Relaxed crystal structures

Th(CN2)2 (P4/mmm), relaxed in r2SCAN:
{"group": "P4/mmm", "cell": {"a": 4.255, "c": 5.194}, "sites": [["Th", "1a", 0, 0, 0], ["C", "2e", 0, 0.5, 0.5], ["N", "4i", 0, 0.5, 0.2646]]}

LiSc(CN2)2 (C2/m), relaxed in r2SCAN:
{"group": "C2/m", "cell": {"a": 9.87, "b": 3.339, "c": 5.672, "beta": 104.32}, "sites": [["Sc", "2a", 0, 0, 0], ["Li", "2d", 0, 0.5, 0.5], ["N", "4i", 0.6217, 0, 0.2067], ["C", "4i", 0.7505, 0, 0.2391], ["N", "4i", 0.8761, 0, 0.2696]]}

ScCN2H(CN2) (Cm), relaxed in r2SCAN:
{"group": "Cm", "cell": {"a": 9.959, "b": 3.375, "c": 6.195, "beta": 110.55}, "sites": [["Sc", "2a", 0, 0, 0], ["N", "2a", 0.6493, 0, 0.1902], ["C", "2a", 0.7781, 0, 0.2517], ["N", "2a", 0.9096, 0, 0.2933], ["H", "2a", 0.9791, 0, 0.4649], ["N", "2a", 0.3632, 0, 0.8467], ["C", "2a", 0.2313, 0, 0.7971], ["N", "2a", 0.1035, 0, 0.7532]]}
